Relaxed surfaces of Hf2TaMoC4 (R-3m)

Miller indices refer to the conventional cell with roughly a = 3.2 Å, c = 63.5 Å. A slab's termination, or an adsorbate's site, needn't be the most stable one. Unless it was free, the lattice is the bulk crystal's, which may come from another functional.

A (0 1 -1 14) slab (32 C, 16 Hf, 8 Mo and 8 Ta atoms), relaxed in r2SCAN:
64
Lattice="3.1657 0 0 0 24.6977 0 0 0 25.0101" pbc="T T F"
C 0 16.475 7.68
C 1.583 13.308 8.441
C 1.583 10.035 8.624
Hf 0 11.741 8.597
Mo 0 14.857 8.607
C 1.583 6.943 8.828
Ta 0 8.508 8.893
Hf 1.583 17.472 8.891
C 1.583 3.596 9.013
Hf 0 5.279 8.99
C 1.583 0.483 9.252
Ta 0 2.052 9.31
C 1.583 21.762 9.474
Hf 0 23.543 9.457
Mo 0 20.417 9.819
C 1.583 15.486 9.936
C 0 18.293 10.399
C 0 11.907 10.831
Mo 1.583 13.414 10.803
C 0 8.634 10.948
Hf 1.583 10.319 10.944
C 0 5.466 11.174
Ta 1.583 7.011 11.155
C 0 2.182 11.362
Hf 1.583 3.866 11.354
Hf 0 16.208 11.354
Ta 1.583 0.597 11.587
C 0 23.736 11.627
C 0 20.458 11.836
Hf 1.583 22.118 11.795
Mo 1.583 18.878 11.924
C 0 14.048 12.203
C 1.583 16.885 12.807
Mo 0 12.054 13.086
Hf 0 8.815 13.216
C 1.583 10.475 13.174
Ta 0 5.638 13.423
C 1.583 7.197 13.384
C 1.583 4.053 13.648
Hf 0 2.369 13.656
Hf 1.583 14.725 13.656
C 1.583 0.769 13.836
Ta 0 23.921 13.855
Hf 0 20.614 14.066
C 1.583 22.299 14.062
Mo 0 17.519 14.207
C 1.583 19.026 14.179
C 1.583 12.64 14.612
C 0 15.447 15.074
Mo 1.583 10.516 15.191
C 0 9.171 15.536
Hf 1.583 7.39 15.553
Ta 1.583 4.183 15.7
C 0 5.752 15.758
Hf 1.583 0.957 16.021
C 0 2.639 15.997
Hf 0 13.461 16.119
Ta 1.583 22.425 16.117
C 0 23.99 16.182
Mo 1.583 16.076 16.403
Hf 1.583 19.192 16.414
C 0 20.897 16.386
C 0 17.625 16.569
C 1.583 14.457 17.33

A (0 1 -1 14) slab with H added as an adsorbate (64 C, 1 H, 32 Hf, 16 Mo and 16 Ta atoms), relaxed in r2SCAN with the first 92 atoms held:
129
Lattice="6.3314 0 0 0 24.6977 0 0 0 25.0101" pbc="T T F"
C 0 16.475 6.43
C 3.166 16.475 6.43
C 1.583 13.308 7.191
C 4.749 13.308 7.191
Hf 0 11.741 7.347
Hf 3.166 11.741 7.347
C 1.583 10.035 7.374
C 4.749 10.035 7.374
Mo 0 14.857 7.357
Mo 3.166 14.857 7.357
C 1.583 6.943 7.578
C 4.749 6.943 7.578
Ta 0 8.508 7.643
Ta 3.166 8.508 7.643
Hf 1.583 17.472 7.641
Hf 4.749 17.472 7.641
Hf 0 5.279 7.74
Hf 3.166 5.279 7.74
C 1.583 3.596 7.763
C 4.749 3.596 7.763
C 1.583 0.483 8.002
C 4.749 0.483 8.002
Ta 0 2.052 8.06
Ta 3.166 2.052 8.06
C 1.583 21.762 8.224
C 4.749 21.762 8.224
Hf 0 23.543 8.207
Hf 3.166 23.543 8.207
Mo 0 20.417 8.569
Mo 3.166 20.417 8.569
C 1.583 15.486 8.686
C 4.749 15.486 8.686
C 0 18.293 9.149
C 3.166 18.293 9.149
C 0 11.907 9.581
C 3.166 11.907 9.581
Mo 1.583 13.414 9.553
Mo 4.749 13.414 9.553
C 0 8.634 9.698
C 3.166 8.634 9.698
Hf 1.583 10.319 9.694
Hf 4.749 10.319 9.694
C 0 5.466 9.924
C 3.166 5.466 9.924
Ta 1.583 7.011 9.905
Ta 4.749 7.011 9.905
C 0 2.182 10.112
C 3.166 2.182 10.112
Hf 1.583 3.866 10.104
Hf 4.749 3.866 10.104
Hf 0 16.208 10.104
Hf 3.166 16.208 10.104
Ta 1.583 0.597 10.337
Ta 4.749 0.597 10.337
C 0 23.736 10.377
C 3.166 23.736 10.377
Hf 1.583 22.118 10.545
Hf 4.749 22.118 10.545
C 0 20.458 10.586
C 3.166 20.458 10.586
Mo 1.583 18.878 10.674
Mo 4.749 18.878 10.674
C 0 14.048 10.953
C 3.166 14.048 10.953
C 1.583 16.885 11.557
C 4.749 16.885 11.557
Mo 0 12.054 11.836
Mo 3.166 12.054 11.836
C 1.583 10.475 11.924
C 4.749 10.475 11.924
Hf 0 8.815 11.966
Hf 3.166 8.815 11.966
C 1.583 7.197 12.134
C 4.749 7.197 12.134
Ta 0 5.638 12.173
Ta 3.166 5.638 12.173
Hf 0 2.369 12.406
Hf 3.166 2.369 12.406
C 1.583 4.053 12.398
C 4.749 4.053 12.398
Hf 1.583 14.725 12.406
Hf 4.749 14.725 12.406
C 1.583 0.769 12.586
C 4.749 0.769 12.586
Ta 0 23.921 12.605
Ta 3.166 23.921 12.605
Hf 0 20.614 12.816
Hf 3.166 20.614 12.816
C 1.583 22.299 12.812
C 4.749 22.299 12.812
C 1.583 19.026 12.929
C 4.749 19.026 12.929
Mo 0.002 17.508 12.974
Mo 3.164 17.508 12.973
C 4.748 12.636 13.341
C 1.583 12.643 13.352
C 0.001 15.443 13.839
C 3.164 15.444 13.839
Mo 1.583 10.515 13.944
Mo 4.748 10.516 13.945
Hf 1.583 7.387 14.302
Hf 4.749 7.388 14.303
C -0.001 9.169 14.285
C 3.167 9.168 14.285
Ta 1.583 4.184 14.45
Ta 4.749 4.184 14.45
C 0 5.751 14.512
C 3.166 5.752 14.511
C 0 2.641 14.75
C 3.165 2.641 14.75
Hf 1.583 0.961 14.771
Hf 4.749 0.958 14.771
Hf 3.171 13.432 14.848
Hf 6.328 13.431 14.848
Ta 1.583 22.441 14.864
Ta 4.749 22.43 14.865
C 0 23.992 14.939
C 3.166 23.992 14.939
Mo 4.75 16.042 15.147
Hf 1.582 19.232 15.149
C 3.167 20.896 15.132
C 6.329 20.896 15.132
Mo 1.581 16.152 15.155
Hf 4.748 19.192 15.166
C 0.021 17.628 15.269
C 3.143 17.625 15.266
C 1.582 14.336 16.107
C 4.748 14.426 16.071
H 1.597 14.566 17.183

A (0 1 -1 14) slab with N added as an adsorbate (64 C, 32 Hf, 16 Mo, 1 N and 16 Ta atoms), relaxed in r2SCAN with the first 92 atoms held:
129
Lattice="6.3314 0 0 0 24.6977 0 0 0 25.0101" pbc="T T F"
C 0 16.475 6.43
C 3.166 16.475 6.43
C 1.583 13.308 7.191
C 4.749 13.308 7.191
Hf 0 11.741 7.347
Hf 3.166 11.741 7.347
C 1.583 10.035 7.374
C 4.749 10.035 7.374
Mo 0 14.857 7.357
Mo 3.166 14.857 7.357
C 1.583 6.943 7.578
C 4.749 6.943 7.578
Ta 0 8.508 7.643
Ta 3.166 8.508 7.643
Hf 1.583 17.472 7.641
Hf 4.749 17.472 7.641
Hf 0 5.279 7.74
Hf 3.166 5.279 7.74
C 1.583 3.596 7.763
C 4.749 3.596 7.763
C 1.583 0.483 8.002
C 4.749 0.483 8.002
Ta 0 2.052 8.06
Ta 3.166 2.052 8.06
C 1.583 21.762 8.224
C 4.749 21.762 8.224
Hf 0 23.543 8.207
Hf 3.166 23.543 8.207
Mo 0 20.417 8.569
Mo 3.166 20.417 8.569
C 1.583 15.486 8.686
C 4.749 15.486 8.686
C 0 18.293 9.149
C 3.166 18.293 9.149
C 0 11.907 9.581
C 3.166 11.907 9.581
Mo 1.583 13.414 9.553
Mo 4.749 13.414 9.553
C 0 8.634 9.698
C 3.166 8.634 9.698
Hf 1.583 10.319 9.694
Hf 4.749 10.319 9.694
C 0 5.466 9.924
C 3.166 5.466 9.924
Ta 1.583 7.011 9.905
Ta 4.749 7.011 9.905
C 0 2.182 10.112
C 3.166 2.182 10.112
Hf 1.583 3.866 10.104
Hf 4.749 3.866 10.104
Hf 0 16.208 10.104
Hf 3.166 16.208 10.104
Ta 1.583 0.597 10.337
Ta 4.749 0.597 10.337
C 0 23.736 10.377
C 3.166 23.736 10.377
Hf 1.583 22.118 10.545
Hf 4.749 22.118 10.545
C 0 20.458 10.586
C 3.166 20.458 10.586
Mo 1.583 18.878 10.674
Mo 4.749 18.878 10.674
C 0 14.048 10.953
C 3.166 14.048 10.953
C 1.583 16.885 11.557
C 4.749 16.885 11.557
Mo 0 12.054 11.836
Mo 3.166 12.054 11.836
C 1.583 10.475 11.924
C 4.749 10.475 11.924
Hf 0 8.815 11.966
Hf 3.166 8.815 11.966
C 1.583 7.197 12.134
C 4.749 7.197 12.134
Ta 0 5.638 12.173
Ta 3.166 5.638 12.173
Hf 0 2.369 12.406
Hf 3.166 2.369 12.406
C 1.583 4.053 12.398
C 4.749 4.053 12.398
Hf 1.583 14.725 12.406
Hf 4.749 14.725 12.406
C 1.583 0.769 12.586
C 4.749 0.769 12.586
Ta 0 23.921 12.605
Ta 3.166 23.921 12.605
Hf 0 20.614 12.816
Hf 3.166 20.614 12.816
C 1.583 22.299 12.812
C 4.749 22.299 12.812
C 1.583 19.026 12.929
C 4.749 19.026 12.929
Mo 0 17.517 12.961
Mo 3.166 17.518 12.959
C 1.588 12.659 13.377
C 4.743 12.659 13.377
C 0 15.439 13.824
C 3.166 15.449 13.827
Mo 1.673 10.555 13.933
Mo 4.659 10.555 13.933
Hf 1.598 7.361 14.315
Hf 4.733 7.361 14.315
C 3.166 9.12 14.297
Ta 1.582 4.172 14.452
Ta 4.749 4.172 14.452
C 0 5.736 14.505
C 3.166 5.754 14.532
C 0 9.207 14.468
Hf 1.583 0.952 14.77
Hf 4.748 0.952 14.77
C 0 2.639 14.751
C 3.166 2.634 14.754
Hf 0 13.418 14.879
Hf 3.166 13.48 14.885
Ta 1.583 22.424 14.868
Ta 4.748 22.424 14.868
C 0 23.987 14.935
C 3.166 23.986 14.934
C 0 20.896 15.135
C 3.166 20.894 15.136
N 0 10.456 15.158
Mo 1.57 16.071 15.156
Mo 4.761 16.071 15.156
Hf 1.583 19.191 15.164
Hf 4.748 19.191 15.164
C 0 17.624 15.325
C 3.166 17.62 15.306
C 1.572 14.452 16.083
C 4.76 14.452 16.083

A (0 1 -1 14) slab with N added as an adsorbate (64 C, 32 Hf, 16 Mo, 1 N and 16 Ta atoms), relaxed in r2SCAN with the first 92 atoms held:
129
Lattice="6.3314 0 0 0 24.6977 0 0 0 25.0101" pbc="T T F"
C 0 16.475 6.43
C 3.166 16.475 6.43
C 1.583 13.308 7.191
C 4.749 13.308 7.191
Hf 0 11.741 7.347
Hf 3.166 11.741 7.347
C 1.583 10.035 7.374
C 4.749 10.035 7.374
Mo 0 14.857 7.357
Mo 3.166 14.857 7.357
C 1.583 6.943 7.578
C 4.749 6.943 7.578
Ta 0 8.508 7.643
Ta 3.166 8.508 7.643
Hf 1.583 17.472 7.641
Hf 4.749 17.472 7.641
Hf 0 5.279 7.74
Hf 3.166 5.279 7.74
C 1.583 3.596 7.763
C 4.749 3.596 7.763
C 1.583 0.483 8.002
C 4.749 0.483 8.002
Ta 0 2.052 8.06
Ta 3.166 2.052 8.06
C 1.583 21.762 8.224
C 4.749 21.762 8.224
Hf 0 23.543 8.207
Hf 3.166 23.543 8.207
Mo 0 20.417 8.569
Mo 3.166 20.417 8.569
C 1.583 15.486 8.686
C 4.749 15.486 8.686
C 0 18.293 9.149
C 3.166 18.293 9.149
C 0 11.907 9.581
C 3.166 11.907 9.581
Mo 1.583 13.414 9.553
Mo 4.749 13.414 9.553
C 0 8.634 9.698
C 3.166 8.634 9.698
Hf 1.583 10.319 9.694
Hf 4.749 10.319 9.694
C 0 5.466 9.924
C 3.166 5.466 9.924
Ta 1.583 7.011 9.905
Ta 4.749 7.011 9.905
C 0 2.182 10.112
C 3.166 2.182 10.112
Hf 1.583 3.866 10.104
Hf 4.749 3.866 10.104
Hf 0 16.208 10.104
Hf 3.166 16.208 10.104
Ta 1.583 0.597 10.337
Ta 4.749 0.597 10.337
C 0 23.736 10.377
C 3.166 23.736 10.377
Hf 1.583 22.118 10.545
Hf 4.749 22.118 10.545
C 0 20.458 10.586
C 3.166 20.458 10.586
Mo 1.583 18.878 10.674
Mo 4.749 18.878 10.674
C 0 14.048 10.953
C 3.166 14.048 10.953
C 1.583 16.885 11.557
C 4.749 16.885 11.557
Mo 0 12.054 11.836
Mo 3.166 12.054 11.836
C 1.583 10.475 11.924
C 4.749 10.475 11.924
Hf 0 8.815 11.966
Hf 3.166 8.815 11.966
C 1.583 7.197 12.134
C 4.749 7.197 12.134
Ta 0 5.638 12.173
Ta 3.166 5.638 12.173
Hf 0 2.369 12.406
Hf 3.166 2.369 12.406
C 1.583 4.053 12.398
C 4.749 4.053 12.398
Hf 1.583 14.725 12.406
Hf 4.749 14.725 12.406
C 1.583 0.769 12.586
C 4.749 0.769 12.586
Ta 0 23.921 12.605
Ta 3.166 23.921 12.605
Hf 0 20.614 12.816
Hf 3.166 20.614 12.816
C 1.583 22.299 12.812
C 4.749 22.299 12.812
C 1.583 19.026 12.929
C 4.749 19.026 12.929
Mo 3.172 17.513 12.962
Mo 6.325 17.513 12.962
C 1.583 12.633 13.36
C 4.749 12.628 13.37
C 3.168 15.452 13.825
C 6.329 15.452 13.825
Mo 1.583 10.505 13.932
Mo 4.749 10.505 13.939
Hf 1.583 7.386 14.304
Hf 4.749 7.385 14.305
C 3.167 9.166 14.288
C 6.33 9.166 14.288
Ta 4.749 4.184 14.45
Ta 1.583 4.184 14.45
C 0 5.75 14.511
C 3.166 5.75 14.511
Hf 1.583 0.961 14.771
Hf 4.749 0.959 14.772
C 0 2.638 14.75
C 3.166 2.638 14.75
Hf 3.174 13.432 14.842
Hf 6.323 13.432 14.842
Ta 1.583 22.437 14.866
Ta 4.749 22.433 14.868
C 0 23.989 14.94
C 3.166 23.989 14.94
Mo 1.583 16.164 15.149
C 0.001 20.894 15.14
C 3.165 20.894 15.14
Mo 4.749 16.064 15.168
Hf 1.583 19.227 15.155
Hf 4.749 19.193 15.159
C 0.004 17.622 15.303
C 3.162 17.622 15.303
C 4.749 14.419 16.067
C 1.583 14.564 16.354
N 1.583 13.338 16.538

A (0 1 -1 14) slab (64 C, 32 Hf, 16 Mo and 16 Ta atoms), relaxed in HSE06+D4 with the first 92 atoms held:
128
Lattice="6.3314 0 0 0 24.6977 0 0 0 25.0101" pbc="T T F"
C 0 16.475 6.43
C 3.166 16.475 6.43
C 1.583 13.308 7.191
C 4.749 13.308 7.191
Hf 0 11.741 7.347
Hf 3.166 11.741 7.347
C 1.583 10.035 7.374
C 4.749 10.035 7.374
Mo 0 14.857 7.357
Mo 3.166 14.857 7.357
C 1.583 6.943 7.578
C 4.749 6.943 7.578
Ta 0 8.508 7.643
Ta 3.166 8.508 7.643
Hf 1.583 17.472 7.641
Hf 4.749 17.472 7.641
Hf 0 5.279 7.74
Hf 3.166 5.279 7.74
C 1.583 3.596 7.763
C 4.749 3.596 7.763
C 1.583 0.483 8.002
C 4.749 0.483 8.002
Ta 0 2.052 8.06
Ta 3.166 2.052 8.06
C 1.583 21.762 8.224
C 4.749 21.762 8.224
Hf 0 23.543 8.207
Hf 3.166 23.543 8.207
Mo 0 20.417 8.569
Mo 3.166 20.417 8.569
C 1.583 15.486 8.686
C 4.749 15.486 8.686
C 0 18.293 9.149
C 3.166 18.293 9.149
C 0 11.907 9.581
C 3.166 11.907 9.581
Mo 1.583 13.414 9.553
Mo 4.749 13.414 9.553
C 0 8.634 9.698
C 3.166 8.634 9.698
Hf 1.583 10.319 9.694
Hf 4.749 10.319 9.694
C 0 5.466 9.924
C 3.166 5.466 9.924
Ta 1.583 7.011 9.905
Ta 4.749 7.011 9.905
C 0 2.182 10.112
C 3.166 2.182 10.112
Hf 1.583 3.866 10.104
Hf 4.749 3.866 10.104
Hf 0 16.208 10.104
Hf 3.166 16.208 10.104
Ta 1.583 0.597 10.337
Ta 4.749 0.597 10.337
C 0 23.736 10.377
C 3.166 23.736 10.377
Hf 1.583 22.118 10.545
Hf 4.749 22.118 10.545
C 0 20.458 10.586
C 3.166 20.458 10.586
Mo 1.583 18.878 10.674
Mo 4.749 18.878 10.674
C 0 14.048 10.953
C 3.166 14.048 10.953
C 1.583 16.885 11.557
C 4.749 16.885 11.557
Mo 0 12.054 11.836
Mo 3.166 12.054 11.836
C 1.583 10.475 11.924
C 4.749 10.475 11.924
Hf 0 8.815 11.966
Hf 3.166 8.815 11.966
C 1.583 7.197 12.134
C 4.749 7.197 12.134
Ta 0 5.638 12.173
Ta 3.166 5.638 12.173
Hf 0 2.369 12.406
Hf 3.166 2.369 12.406
C 1.583 4.053 12.398
C 4.749 4.053 12.398
Hf 1.583 14.725 12.406
Hf 4.749 14.725 12.406
C 1.583 0.769 12.586
C 4.749 0.769 12.586
Ta 0 23.921 12.605
Ta 3.166 23.921 12.605
Hf 0 20.614 12.816
Hf 3.166 20.614 12.816
C 1.583 22.299 12.812
C 4.749 22.299 12.812
C 1.583 19.026 12.929
C 4.749 19.026 12.929
Mo 0 17.523 12.935
Mo 3.166 17.523 12.935
C 1.583 12.631 13.333
C 4.749 12.631 13.333
C 0 15.46 13.796
C 3.166 15.46 13.796
Mo 1.583 10.517 13.921
Mo 4.749 10.517 13.921
Hf 1.583 7.394 14.29
Hf 4.749 7.394 14.29
C 0 9.192 14.263
C 3.166 9.192 14.263
Ta 1.583 4.189 14.438
Ta 4.749 4.189 14.438
C 0 5.751 14.494
C 3.166 5.751 14.494
C 0 2.643 14.732
C 3.166 2.643 14.732
Hf 1.583 0.957 14.759
Hf 4.749 0.957 14.759
Hf 0 13.467 14.833
Hf 3.166 13.467 14.833
Ta 1.583 22.422 14.856
Ta 4.749 22.422 14.856
C 0 23.983 14.915
C 3.166 23.983 14.915
Mo 1.583 16.078 15.108
Mo 4.749 16.078 15.108
Hf 1.583 19.184 15.146
Hf 4.749 19.184 15.146
C 0 20.895 15.118
C 3.166 20.895 15.118
C 0 17.612 15.27
C 3.166 17.612 15.27
C 1.583 14.487 16.035
C 4.749 14.487 16.035

A (0 1 -1 14) slab with H added as an adsorbate (64 C, 1 H, 32 Hf, 16 Mo and 16 Ta atoms), relaxed in HSE06+D4 with the first 92 atoms held:
129
Lattice="6.3314 0 0 0 24.6977 0 0 0 25.0101" pbc="T T F"
C 0 16.475 6.43
C 3.166 16.475 6.43
C 1.583 13.308 7.191
C 4.749 13.308 7.191
Hf 0 11.741 7.347
Hf 3.166 11.741 7.347
C 1.583 10.035 7.374
C 4.749 10.035 7.374
Mo 0 14.857 7.357
Mo 3.166 14.857 7.357
C 1.583 6.943 7.578
C 4.749 6.943 7.578
Ta 0 8.508 7.643
Ta 3.166 8.508 7.643
Hf 1.583 17.472 7.641
Hf 4.749 17.472 7.641
Hf 0 5.279 7.74
Hf 3.166 5.279 7.74
C 1.583 3.596 7.763
C 4.749 3.596 7.763
C 1.583 0.483 8.002
C 4.749 0.483 8.002
Ta 0 2.052 8.06
Ta 3.166 2.052 8.06
C 1.583 21.762 8.224
C 4.749 21.762 8.224
Hf 0 23.543 8.207
Hf 3.166 23.543 8.207
Mo 0 20.417 8.569
Mo 3.166 20.417 8.569
C 1.583 15.486 8.686
C 4.749 15.486 8.686
C 0 18.293 9.149
C 3.166 18.293 9.149
C 0 11.907 9.581
C 3.166 11.907 9.581
Mo 1.583 13.414 9.553
Mo 4.749 13.414 9.553
C 0 8.634 9.698
C 3.166 8.634 9.698
Hf 1.583 10.319 9.694
Hf 4.749 10.319 9.694
C 0 5.466 9.924
C 3.166 5.466 9.924
Ta 1.583 7.011 9.905
Ta 4.749 7.011 9.905
C 0 2.182 10.112
C 3.166 2.182 10.112
Hf 1.583 3.866 10.104
Hf 4.749 3.866 10.104
Hf 0 16.208 10.104
Hf 3.166 16.208 10.104
Ta 1.583 0.597 10.337
Ta 4.749 0.597 10.337
C 0 23.736 10.377
C 3.166 23.736 10.377
Hf 1.583 22.118 10.545
Hf 4.749 22.118 10.545
C 0 20.458 10.586
C 3.166 20.458 10.586
Mo 1.583 18.878 10.674
Mo 4.749 18.878 10.674
C 0 14.048 10.953
C 3.166 14.048 10.953
C 1.583 16.885 11.557
C 4.749 16.885 11.557
Mo 0 12.054 11.836
Mo 3.166 12.054 11.836
C 1.583 10.475 11.924
C 4.749 10.475 11.924
Hf 0 8.815 11.966
Hf 3.166 8.815 11.966
C 1.583 7.197 12.134
C 4.749 7.197 12.134
Ta 0 5.638 12.173
Ta 3.166 5.638 12.173
Hf 0 2.369 12.406
Hf 3.166 2.369 12.406
C 1.583 4.053 12.398
C 4.749 4.053 12.398
Hf 1.583 14.725 12.406
Hf 4.749 14.725 12.406
C 1.583 0.769 12.586
C 4.749 0.769 12.586
Ta 0 23.921 12.605
Ta 3.166 23.921 12.605
Hf 0 20.614 12.816
Hf 3.166 20.614 12.816
C 1.583 22.299 12.812
C 4.749 22.299 12.812
C 1.583 19.026 12.929
C 4.749 19.026 12.929
Mo 3.163 17.511 12.944
Mo 0.006 17.512 12.952
C 1.594 12.633 13.326
C 4.737 12.626 13.314
C 0 15.449 13.791
C 3.163 15.475 13.822
Mo 1.58 10.516 13.92
Mo 4.751 10.518 13.921
Hf 1.583 7.394 14.289
Hf 4.748 7.395 14.29
C 0 9.19 14.261
C 3.165 9.193 14.267
Ta 1.583 4.19 14.438
Ta 4.748 4.19 14.438
C 0 5.751 14.494
C 3.166 5.751 14.495
C 0 2.645 14.733
C 3.165 2.645 14.732
Hf 1.583 0.959 14.76
Hf 4.748 0.958 14.76
Hf 6.325 13.405 14.793
Hf 3.176 13.487 14.845
Ta 1.58 22.431 14.854
Ta 4.749 22.426 14.854
C 0 23.988 14.92
C 3.165 23.987 14.921
Mo 1.501 16.14 15.098
Mo 4.824 16.057 15.097
Hf 1.579 19.208 15.132
Hf 4.745 19.183 15.146
C 3.166 20.896 15.114
C 6.329 20.904 15.11
C 3.146 17.585 15.171
C 0.009 17.653 15.265
C 4.774 14.453 16.02
C 1.549 14.375 16.053
H 1.568 14.68 17.111
